Relaxed structures from a DFT study of SiHCl3 adsorbed on Ni(111)

They can include metastable forms and reference structures, such as a clean host or a free molecule. Learned potentials proposed many of the starting structures, and made any amorphous part.

A slab (Cl3HNi64Si, net moment 39.6 μB), relaxed in rev-vdW-DF2 with the first 32 atoms held:
69
Lattice="9.8909 0 0 -4.9455 8.5658 0 0 0 25" pbc="T T F"
Ni 0 0 6
Ni 2.473 0 6
Ni 4.946 0 6
Ni 7.418 0 6
Ni -1.236 2.141 6
Ni 1.236 2.141 6
Ni 3.709 2.141 6
Ni 6.182 2.141 6
Ni -2.473 4.283 6
Ni 0 4.283 6
Ni 2.473 4.283 6
Ni 4.946 4.283 6
Ni -3.709 6.424 6
Ni -1.236 6.424 6
Ni 1.236 6.424 6
Ni 3.709 6.424 6
Ni 0 1.428 8.019
Ni 2.473 1.428 8.019
Ni 4.946 1.428 8.019
Ni 7.418 1.428 8.019
Ni -1.236 3.569 8.019
Ni 1.236 3.569 8.019
Ni 3.709 3.569 8.019
Ni 6.182 3.569 8.019
Ni -2.473 5.71 8.019
Ni 0 5.71 8.019
Ni 2.473 5.71 8.019
Ni 4.946 5.71 8.019
Ni -3.709 7.852 8.019
Ni -1.236 7.852 8.019
Ni 1.236 7.852 8.019
Ni 3.709 7.852 8.019
Ni 1.24 0.712 10.031
Ni 3.714 0.713 10.038
Ni 6.184 0.712 10.038
Ni 8.658 0.712 10.031
Ni 0.004 2.854 10.03
Ni 2.477 2.853 10.032
Ni 4.949 2.852 10.037
Ni 7.421 2.853 10.032
Ni -1.232 4.994 10.03
Ni 1.239 4.994 10.03
Ni 3.713 4.995 10.031
Ni 6.186 4.995 10.031
Ni -2.469 7.136 10.031
Ni 0.004 7.137 10.032
Ni 2.476 7.136 10.031
Ni 4.949 7.136 10.033
Ni -1.23 2.139 12.025
Ni 1.236 2.139 12.026
Ni 3.709 2.142 12.039
Ni 6.189 2.142 12.039
Ni -2.468 4.285 12.025
Ni 0.003 4.281 12.03
Ni 2.475 4.285 12.025
Ni 4.949 4.286 12.027
Ni -3.706 6.423 12.031
Ni -1.235 6.42 12.026
Ni 1.242 6.42 12.026
Ni 3.713 6.423 12.032
Ni -4.942 8.563 12.032
Ni -2.474 8.562 12.027
Ni 0.003 8.56 12.041
Ni 2.48 8.562 12.027
Cl 6.638 2.41 15.249
Cl -0.003 8.093 15.243
Cl 3.294 2.436 15.256
Si 4.96 1.456 15.931
H 4.963 1.45 17.407

A slab (Cl3HNi64Si, net moment 39.6 μB), relaxed in rev-vdW-DF2 with the first 32 atoms held:
69
Lattice="9.8909 0 0 -4.9455 8.5658 0 0 0 25" pbc="T T F"
Ni 0 0 6
Ni 2.473 0 6
Ni 4.946 0 6
Ni 7.418 0 6
Ni -1.236 2.141 6
Ni 1.236 2.141 6
Ni 3.709 2.141 6
Ni 6.182 2.141 6
Ni -2.473 4.283 6
Ni 0 4.283 6
Ni 2.473 4.283 6
Ni 4.946 4.283 6
Ni -3.709 6.424 6
Ni -1.236 6.424 6
Ni 1.236 6.424 6
Ni 3.709 6.424 6
Ni 0 1.428 8.019
Ni 2.473 1.428 8.019
Ni 4.946 1.428 8.019
Ni 7.418 1.428 8.019
Ni -1.236 3.569 8.019
Ni 1.236 3.569 8.019
Ni 3.709 3.569 8.019
Ni 6.182 3.569 8.019
Ni -2.473 5.71 8.019
Ni 0 5.71 8.019
Ni 2.473 5.71 8.019
Ni 4.946 5.71 8.019
Ni -3.709 7.852 8.019
Ni -1.236 7.852 8.019
Ni 1.236 7.852 8.019
Ni 3.709 7.852 8.019
Ni 1.24 0.712 10.031
Ni 3.714 0.711 10.03
Ni 6.185 0.711 10.03
Ni 8.658 0.712 10.031
Ni 0.004 2.853 10.033
Ni 2.476 2.853 10.031
Ni 4.949 2.854 10.032
Ni 7.422 2.853 10.031
Ni -1.233 4.995 10.031
Ni 1.24 4.995 10.031
Ni 3.714 4.995 10.037
Ni 6.184 4.995 10.038
Ni -2.47 7.136 10.032
Ni 0.004 7.137 10.03
Ni 2.477 7.136 10.032
Ni 4.949 7.135 10.038
Ni 0.003 0.003 12.027
Ni 2.477 0.001 12.026
Ni 7.42 0.001 12.026
Ni -1.232 2.14 12.032
Ni 1.239 2.14 12.031
Ni 3.71 2.137 12.026
Ni 6.188 2.137 12.025
Ni -2.465 4.278 12.027
Ni 0.003 4.28 12.032
Ni 2.472 4.279 12.027
Ni 4.949 4.277 12.039
Ni -3.702 6.424 12.04
Ni -1.229 6.422 12.025
Ni 1.236 6.422 12.026
Ni 3.709 6.425 12.04
Ni 0.003 8.564 12.03
Cl -3.25 6.637 15.247
Cl 4.951 3.754 15.255
Cl 3.297 6.66 15.253
Si 4.964 5.685 15.933
H 4.967 5.687 17.409

A slab (Cl3HNi64Si, net moment 38.4 μB), relaxed in rev-vdW-DF2 with the first 32 atoms held:
69
Lattice="9.8909 0 0 -4.9455 8.5658 0 0 0 25" pbc="T T F"
Ni 0 0 6
Ni 2.473 0 6
Ni 4.946 0 6
Ni 7.418 0 6
Ni -1.236 2.141 6
Ni 1.236 2.141 6
Ni 3.709 2.141 6
Ni 6.182 2.141 6
Ni -2.473 4.283 6
Ni 0 4.283 6
Ni 2.473 4.283 6
Ni 4.946 4.283 6
Ni -3.709 6.424 6
Ni -1.236 6.424 6
Ni 1.236 6.424 6
Ni 3.709 6.424 6
Ni 0 1.428 8.019
Ni 2.473 1.428 8.019
Ni 4.946 1.428 8.019
Ni 7.418 1.428 8.019
Ni -1.236 3.569 8.019
Ni 1.236 3.569 8.019
Ni 3.709 3.569 8.019
Ni 6.182 3.569 8.019
Ni -2.473 5.71 8.019
Ni 0 5.71 8.019
Ni 2.473 5.71 8.019
Ni 4.946 5.71 8.019
Ni -3.709 7.852 8.019
Ni -1.236 7.852 8.019
Ni 1.236 7.852 8.019
Ni 3.709 7.852 8.019
Ni 1.239 0.709 10.024
Ni 3.71 0.709 10.029
Ni 6.19 0.712 10.036
Ni 8.658 0.709 10.041
Ni -0.014 2.842 10.049
Ni 7.423 2.848 10.035
Ni 2.48 2.852 10.022
Ni -1.233 4.994 10.022
Ni 1.241 4.991 10.023
Ni 3.721 4.992 10.028
Ni 6.182 5.003 10.032
Ni -2.469 7.132 10.036
Ni 0.001 7.131 10.028
Ni 2.481 7.15 10.045
Ni 4.952 7.134 10.03
Ni 4.972 2.85 10.059
Ni 2.491 0.019 12.05
Ni 3.702 2.143 12.02
Ni 1.262 2.156 12.02
Ni -2.45 4.28 12.031
Ni 0.026 4.284 12.022
Ni 2.482 4.277 12.023
Ni -1.208 6.411 12.043
Ni 1.237 6.399 12.021
Ni 3.7 6.402 12.015
Ni -0.027 8.543 12.007
Ni -4.924 8.561 12.029
Ni 6.151 2.141 12.076
Ni -1.187 2.157 12.077
Ni 4.939 4.286 12.058
Ni -3.712 6.44 12.124
Ni 2.475 8.501 12.07
H -3.712 7.861 12.993
Cl 7.449 1.369 13.807
Si 6.727 5.224 13.87
Cl 5.282 4.382 15.123
Cl -1.779 5.989 15.227

A slab (Cl3HNi64Si, net moment 38.6 μB), relaxed in rev-vdW-DF2 with the first 32 atoms held:
69
Lattice="9.8909 0 0 -4.9455 8.5658 0 0 0 25" pbc="T T F"
Ni 0 0 6
Ni 2.473 0 6
Ni 4.946 0 6
Ni 7.418 0 6
Ni -1.236 2.141 6
Ni 1.236 2.141 6
Ni 3.709 2.141 6
Ni 6.182 2.141 6
Ni -2.473 4.283 6
Ni 0 4.283 6
Ni 2.473 4.283 6
Ni 4.946 4.283 6
Ni -3.709 6.424 6
Ni -1.236 6.424 6
Ni 1.236 6.424 6
Ni 3.709 6.424 6
Ni 0 1.428 8.019
Ni 2.473 1.428 8.019
Ni 4.946 1.428 8.019
Ni 7.418 1.428 8.019
Ni -1.236 3.569 8.019
Ni 1.236 3.569 8.019
Ni 3.709 3.569 8.019
Ni 6.182 3.569 8.019
Ni -2.473 5.71 8.019
Ni 0 5.71 8.019
Ni 2.473 5.71 8.019
Ni 4.946 5.71 8.019
Ni -3.709 7.852 8.019
Ni -1.236 7.852 8.019
Ni 1.236 7.852 8.019
Ni 3.709 7.852 8.019
Ni 1.244 0.716 10.029
Ni 3.715 0.724 10.046
Ni 6.186 0.711 10.024
Ni 8.663 0.711 10.024
Ni 0.012 2.853 10.032
Ni 4.937 2.852 10.047
Ni 7.424 2.853 10.025
Ni -1.223 4.99 10.027
Ni 1.25 4.987 10.031
Ni 3.708 4.986 10.025
Ni 6.183 4.989 10.023
Ni -2.466 7.134 10.022
Ni 0.007 7.132 10.026
Ni 2.48 7.13 10.027
Ni 4.952 7.134 10.029
Ni 2.473 2.84 10.078
Ni 6.204 2.136 12.013
Ni 8.633 2.14 12.015
Ni -2.46 4.281 12.02
Ni 0.005 4.296 12.028
Ni 4.98 4.296 12.038
Ni -3.681 6.421 12.02
Ni -1.225 6.414 12.026
Ni 1.232 6.435 12.022
Ni 3.721 6.44 12.042
Ni -2.457 8.529 12.002
Ni 0.021 8.546 12.019
Ni 4.944 8.539 12.011
Ni 2.477 8.558 12.018
Ni 1.21 2.113 12.108
Ni 3.751 2.1 12.141
Ni 2.485 4.295 12.11
H 3.713 5.036 12.967
Si 2.043 3.224 13.982
Cl 0.596 1.629 14.471
Cl 3.835 2.195 14.608
Cl 1.653 4.539 15.535

A slab (Cl3HNi64Si, net moment 38.7 μB), relaxed in rev-vdW-DF2 with the first 32 atoms held:
69
Lattice="9.8909 0 0 -4.9455 8.5658 0 0 0 25" pbc="T T F"
Ni 0 0 6
Ni 2.473 0 6
Ni 4.946 0 6
Ni 7.418 0 6
Ni -1.236 2.141 6
Ni 1.236 2.141 6
Ni 3.709 2.141 6
Ni 6.182 2.141 6
Ni -2.473 4.283 6
Ni 0 4.283 6
Ni 2.473 4.283 6
Ni 4.946 4.283 6
Ni -3.709 6.424 6
Ni -1.236 6.424 6
Ni 1.236 6.424 6
Ni 3.709 6.424 6
Ni 0 1.428 8.019
Ni 2.473 1.428 8.019
Ni 4.946 1.428 8.019
Ni 7.418 1.428 8.019
Ni -1.236 3.569 8.019
Ni 1.236 3.569 8.019
Ni 3.709 3.569 8.019
Ni 6.182 3.569 8.019
Ni -2.473 5.71 8.019
Ni 0 5.71 8.019
Ni 2.473 5.71 8.019
Ni 4.946 5.71 8.019
Ni -3.709 7.852 8.019
Ni -1.236 7.852 8.019
Ni 1.236 7.852 8.019
Ni 3.709 7.852 8.019
Ni 1.241 0.714 10.024
Ni 3.713 0.718 10.039
Ni 6.189 0.721 10.04
Ni 8.661 0.721 10.032
Ni 2.483 2.849 10.038
Ni 7.419 2.845 10.041
Ni 0.003 2.862 10.039
Ni 4.951 2.855 10.034
Ni -1.226 4.99 10.021
Ni 1.244 4.989 10.023
Ni 3.722 4.99 10.04
Ni 6.178 4.989 10.039
Ni -2.463 7.126 10.027
Ni 0.005 7.129 10.031
Ni 2.474 7.133 10.026
Ni 4.95 7.135 10.024
Ni 1.242 2.109 12.016
Ni -2.47 4.294 12.031
Ni 2.471 4.291 12.031
Ni -3.712 6.436 12.02
Ni -1.247 6.434 12.042
Ni 1.26 6.434 12.05
Ni 3.728 6.446 12.017
Ni -2.475 8.548 12.018
Ni 0.01 8.524 12.008
Ni -4.938 8.564 12.027
Ni 2.488 8.556 12.018
Ni -1.218 2.129 12.055
Ni 3.687 2.113 12.074
Ni 6.201 2.114 12.085
Ni 0.036 4.283 12.128
Ni 4.952 4.307 12.08
H 1.264 4.986 13.005
Cl 4.89 2.849 13.842
Si -1.298 4.192 13.871
Cl -1.296 2.515 15.118
Cl -1.324 5.772 15.229
